Relaxed structures: Fm-3m K2S(110) on P3221 SiO2(10-10)

2 cells of K2S(110) on 3 of SiO2(10-10), with [1-10] along [0001]; the film is strained by +3.4% and −0.7% in the plane and −1.1% along its normal. The learned potential PET-MAD placed the film on the substrate, for up to three pairs of terminations. DFT then relaxed up to 6 Å on each side of the interface, with the rest of the substrate held and the rest of the film rigid, and the same atoms of each slab alone.

The interface (28 K, 90 O, 14 S and 45 Si atoms), relaxed in r2SCAN+rVV10:
177
Lattice="0 5.3827 0 -14.622 0 0 0 0 50.4" pbc="T T F"
O -13.638 3.945 6.819
O -8.764 3.945 6.819
O -3.89 3.945 6.819
O -11.87 0.761 7.058
O -6.996 0.761 7.058
O -2.122 0.761 7.058
Si -13.154 5.165 7.609
Si -8.28 5.165 7.609
Si -3.406 5.165 7.609
Si -10.784 1.584 7.826
Si -5.91 1.584 7.826
Si -1.036 1.584 7.826
O -14.216 1.032 7.915
O -9.342 1.032 7.915
O -4.468 1.032 7.915
O -11.064 2.802 8.771
O -6.19 2.802 8.771
O -1.316 2.802 8.771
O -12.652 4.863 9.173
O -7.778 4.863 9.173
O -2.904 4.863 9.173
Si -11.986 3.586 9.868
Si -7.112 3.586 9.868
Si -2.238 3.586 9.868
O -12.996 2.469 10.443
O -8.122 2.469 10.443
O -3.248 2.469 10.443
O -11.05 4.16 11.054
O -6.176 4.16 11.054
O -1.302 4.16 11.054
O -10.09 1.18 11.577
O -5.216 1.18 11.577
O -0.342 1.18 11.577
Si -13.493 1.802 11.822
Si -8.619 1.802 11.822
Si -3.745 1.802 11.822
Si -11.053 0 12.123
Si -6.179 0 12.123
Si -1.305 0 12.123
O -12.53 0.604 12.349
O -7.656 0.604 12.349
O -2.782 0.604 12.349
O -13.515 2.984 12.918
O -8.641 2.984 12.918
O -3.767 2.984 12.918
O -10.51 4.779 13.515
O -5.636 4.779 13.515
O -0.762 4.779 13.515
Si -14.449 3.588 14.084
Si -9.575 3.588 14.084
Si -4.701 3.588 14.084
O -10.51 2.398 14.652
O -5.636 2.398 14.652
O -0.762 2.398 14.652
O -13.515 4.193 15.25
O -8.641 4.193 15.25
O -3.767 4.193 15.25
O -12.53 1.19 15.818
O -7.656 1.19 15.818
O -2.782 1.19 15.818
Si -11.053 1.794 16.044
Si -6.179 1.794 16.044
Si -1.305 1.794 16.044
Si -13.49 0 16.344
Si -8.616 0 16.344
Si -3.742 0 16.344
O -10.093 0.604 16.57
O -5.219 0.604 16.57
O -0.345 0.604 16.57
O -11.078 2.984 17.139
O -6.204 2.984 17.139
O -1.33 2.984 17.139
O -12.947 4.779 17.736
O -8.073 4.779 17.736
O -3.199 4.779 17.736
Si -12.012 3.588 18.305
Si -7.138 3.588 18.305
Si -2.264 3.588 18.305
O -12.947 2.398 18.873
O -8.073 2.398 18.873
O -3.199 2.398 18.873
O -11.078 4.193 19.471
O -6.204 4.193 19.471
O -1.33 4.193 19.471
O -10.093 1.19 20.039
O -5.219 1.19 20.039
O -0.345 1.19 20.039
Si -13.49 1.794 20.265
Si -8.616 1.794 20.265
Si -3.742 1.794 20.265
Si -11.053 0 20.565
Si -6.179 0 20.565
Si -1.305 0 20.565
O -12.53 0.604 20.791
O -7.656 0.604 20.791
O -2.782 0.604 20.791
O -13.515 2.984 21.36
O -8.641 2.984 21.36
O -3.767 2.984 21.36
O -5.565 4.841 21.947
O -0.707 4.825 21.946
O -10.52 4.729 21.955
Si -9.642 3.489 22.515
Si -4.711 3.595 22.503
Si -14.388 3.664 22.558
O -10.515 2.225 23.008
O -5.775 2.541 23.088
O -0.751 2.608 23.265
O -7.471 0.699 23.678
O -3.739 4.095 23.676
O -13.49 4.264 23.742
O -2.624 1.026 23.758
O -8.811 3.915 23.829
O -12.302 1.019 24.313
Si -6.285 1.598 24.278
Si -10.882 1.725 24.509
Si -1.394 1.79 24.474
Si -3.611 0.053 24.551
Si -8.397 5.207 24.675
O -5.037 0.734 24.843
Si -13.419 0.033 24.891
O -9.707 0.712 25.107
O -0.268 0.753 25.054
O -11.083 2.976 25.5
O -6.985 2.28 25.571
O -2.137 2.602 25.701
O -7.439 4.781 25.948
O -2.918 5.073 25.987
O -4.855 3.487 26.144
O -12.918 4.763 26.287
Si -6.491 3.512 26.526
Si -3.237 3.542 26.522
Si -12.162 3.332 26.718
O -13.258 2.245 26.993
K -0.807 0.966 27.774
K -8.633 1.186 27.853
O -6.705 3.313 28.062
K -5.212 0.827 28.185
S -10.815 3.635 28.358
S -2.984 3.287 28.531
K -12.225 0.828 28.736
K -8.691 3.543 30.606
K -5.405 3.487 30.622
S -7.071 0.81 30.797
S -14.368 0.784 30.894
K -12.647 3.483 30.952
K -1.394 3.495 31.036
K -12.534 0.805 33.373
K -8.927 0.804 33.373
K -5.223 0.805 33.373
K -1.616 0.804 33.373
S -10.729 3.494 33.374
S -3.418 3.494 33.374
S -14.385 0.802 35.949
S -7.074 0.802 35.949
K -12.582 3.496 35.947
K -8.878 3.496 35.947
K -5.271 3.496 35.947
K -1.567 3.496 35.947
K -12.534 0.805 38.522
K -8.927 0.804 38.522
K -5.223 0.805 38.522
K -1.616 0.804 38.522
S -10.729 3.494 38.523
S -3.418 3.494 38.523
K -12.608 3.497 41.036
K -8.854 3.497 41.041
K -5.297 3.497 41.036
K -1.543 3.497 41.041
S -14.39 0.806 41.152
S -7.079 0.806 41.152
S -10.737 3.497 43.475
S -3.426 3.497 43.475
K -12.41 0.81 43.622
K -9.066 0.807 43.618
K -5.099 0.81 43.622
K -1.755 0.807 43.618

The strained slab of Fm-3m K2S(110) alone (28 K and 14 S atoms), relaxed in r2SCAN+rVV10:
42
Lattice="0 5.3827 0 -14.622 0 0 0 0 28.8" pbc="T T F"
K -12.357 0.793 6.727
K -9.013 0.79 6.729
K -5.046 0.793 6.727
K -1.702 0.79 6.729
S -10.685 3.481 6.873
S -3.374 3.481 6.873
S -14.337 0.789 9.196
S -7.026 0.789 9.196
K -12.556 3.479 9.311
K -8.803 3.48 9.305
K -5.245 3.479 9.311
K -1.492 3.48 9.305
K -12.482 0.787 11.824
K -8.875 0.787 11.824
K -5.171 0.787 11.824
K -1.564 0.787 11.824
S -10.678 3.477 11.826
S -3.366 3.477 11.826
S -14.333 0.785 14.4
S -7.022 0.785 14.4
K -12.531 3.478 14.399
K -8.826 3.479 14.399
K -5.22 3.478 14.399
K -1.515 3.479 14.399
K -12.482 0.787 16.974
K -8.875 0.787 16.973
K -5.171 0.787 16.974
K -1.564 0.787 16.973
S -10.678 3.477 16.975
S -3.366 3.477 16.975
K -12.556 3.479 19.487
K -8.802 3.48 19.493
K -5.245 3.479 19.487
K -1.491 3.48 19.493
S -14.338 0.789 19.604
S -7.027 0.789 19.604
S -10.685 3.48 21.926
S -3.374 3.48 21.926
K -12.358 0.792 22.073
K -9.014 0.789 22.07
K -5.047 0.792 22.073
K -1.703 0.789 22.07

The interface (28 K, 90 O, 14 S and 45 Si atoms), relaxed in r2SCAN+rVV10:
177
Lattice="0 5.3827 0 -14.622 0 0 0 0 51.2" pbc="T T F"
O -10.149 4.505 6.691
O -5.275 4.505 6.691
O -0.401 4.505 6.691
Si -9.779 3.753 7.942
Si -4.905 3.753 7.942
Si -0.031 3.753 7.942
O -10.487 2.419 8.485
O -5.613 2.419 8.485
O -0.739 2.419 8.485
O -13.547 4.196 9.038
O -8.673 4.196 9.038
O -3.799 4.196 9.038
O -12.494 1.178 9.629
O -7.62 1.178 9.629
O -2.746 1.178 9.629
Si -11.027 1.794 9.874
Si -6.153 1.794 9.874
Si -1.279 1.794 9.874
Si -13.462 5.38 10.15
Si -8.588 5.38 10.15
Si -3.714 5.38 10.15
O -10.067 0.599 10.381
O -5.193 0.599 10.381
O -0.319 0.599 10.381
O -11.06 2.972 10.977
O -6.186 2.972 10.977
O -1.312 2.972 10.977
O -12.926 4.76 11.534
O -8.052 4.76 11.534
O -3.178 4.76 11.534
Si -12.003 3.579 12.137
Si -7.129 3.579 12.137
Si -2.255 3.579 12.137
O -12.946 2.396 12.701
O -8.072 2.396 12.701
O -3.198 2.396 12.701
O -11.078 4.193 13.302
O -6.204 4.193 13.302
O -1.33 4.193 13.302
O -10.093 1.19 13.87
O -5.219 1.19 13.87
O -0.345 1.19 13.87
Si -13.49 1.794 14.096
Si -8.616 1.794 14.096
Si -3.742 1.794 14.096
Si -11.053 0 14.396
Si -6.179 0 14.396
Si -1.305 0 14.396
O -12.53 0.604 14.622
O -7.656 0.604 14.622
O -2.782 0.604 14.622
O -13.515 2.984 15.19
O -8.641 2.984 15.19
O -3.767 2.984 15.19
O -10.51 4.779 15.788
O -5.636 4.779 15.788
O -0.762 4.779 15.788
Si -14.449 3.588 16.356
Si -9.575 3.588 16.356
Si -4.701 3.588 16.356
O -10.51 2.398 16.925
O -5.636 2.398 16.925
O -0.762 2.398 16.925
O -13.515 4.193 17.523
O -8.641 4.193 17.523
O -3.767 4.193 17.523
O -12.53 1.19 18.091
O -7.656 1.19 18.091
O -2.782 1.19 18.091
Si -11.053 1.794 18.317
Si -6.179 1.794 18.317
Si -1.305 1.794 18.317
Si -13.49 0 18.617
Si -8.616 0 18.617
Si -3.742 0 18.617
O -10.093 0.604 18.843
O -5.219 0.604 18.843
O -0.345 0.604 18.843
O -11.078 2.984 19.411
O -6.204 2.984 19.411
O -1.33 2.984 19.411
O -12.947 4.779 20.009
O -8.073 4.779 20.009
O -3.199 4.779 20.009
Si -12.012 3.588 20.577
Si -7.138 3.588 20.577
Si -2.264 3.588 20.577
O -12.947 2.398 21.146
O -8.073 2.398 21.146
O -3.199 2.398 21.146
O -11.078 4.193 21.744
O -6.204 4.193 21.744
O -1.33 4.193 21.744
O -10.093 1.19 22.312
O -5.219 1.19 22.312
O -0.345 1.19 22.312
Si -13.49 1.794 22.538
Si -8.616 1.794 22.538
Si -3.742 1.794 22.538
Si -6.186 0.025 22.809
Si -1.291 0.01 22.82
Si -11.051 5.378 22.853
O -12.534 0.594 23.028
O -7.65 0.583 23.047
O -2.797 0.586 23
O -3.883 3.008 23.574
O -13.612 2.91 23.722
O -8.691 2.933 23.683
O -10.526 4.731 24.219
O -0.719 4.836 24.192
O -5.495 4.894 24.304
Si -4.889 3.317 24.76
Si -9.773 3.426 24.828
Si -0.012 3.526 24.831
O -10.83 2.233 25.117
O -6.014 2.251 25.083
O -1.223 2.508 25.138
O -3.338 1.119 25.557
Si -4.55 0.148 25.798
O -4.11 3.985 26.005
O -8.061 1.012 26.124
O -8.928 3.924 26.124
O -13.899 4.002 26.2
Si -1.966 1.726 26.36
O -12.944 1.075 26.465
Si -11.412 1.724 26.592
Si -6.713 1.767 26.597
O -0.969 0.494 26.699
O -5.594 0.55 26.904
Si -14.066 0.037 27.018
O -10.461 0.462 27.044
Si -8.94 5.311 27.01
O -2.461 2.484 27.629
O -11.316 2.895 27.615
O -6.687 2.847 27.689
K -4.567 3.608 28.654
S -8.11 5.279 28.95
K -9.219 2.618 28.968
S -14.111 5.293 29.159
K -12.696 2.654 29.473
K -1.238 2.68 29.64
K -5.772 0.37 31.384
S -3.673 2.884 31.729
K -9.319 0.013 31.771
K -12.639 0.033 31.901
K -2.049 0.145 31.875
S -10.977 2.71 31.957
S -7.332 0.133 34.333
S -0.021 0.133 34.333
K -12.841 2.826 34.331
K -9.137 2.827 34.331
K -5.53 2.826 34.331
K -1.826 2.827 34.331
K -12.792 0.135 36.906
K -9.185 0.135 36.906
K -5.481 0.135 36.906
K -1.874 0.135 36.906
S -10.988 2.825 36.907
S -3.677 2.825 36.907
S -7.332 0.133 39.482
S -0.021 0.133 39.482
K -12.841 2.826 39.481
K -9.137 2.827 39.481
K -5.53 2.826 39.481
K -1.826 2.827 39.481
K -12.768 0.136 42
K -9.21 0.136 41.994
K -5.457 0.136 42
K -1.899 0.136 41.994
S -10.992 2.828 42.111
S -3.681 2.828 42.111
S -7.34 0.136 44.434
S -0.029 0.136 44.434
K -12.98 2.829 44.577
K -9.013 2.832 44.58
K -5.669 2.829 44.577
K -1.702 2.832 44.58
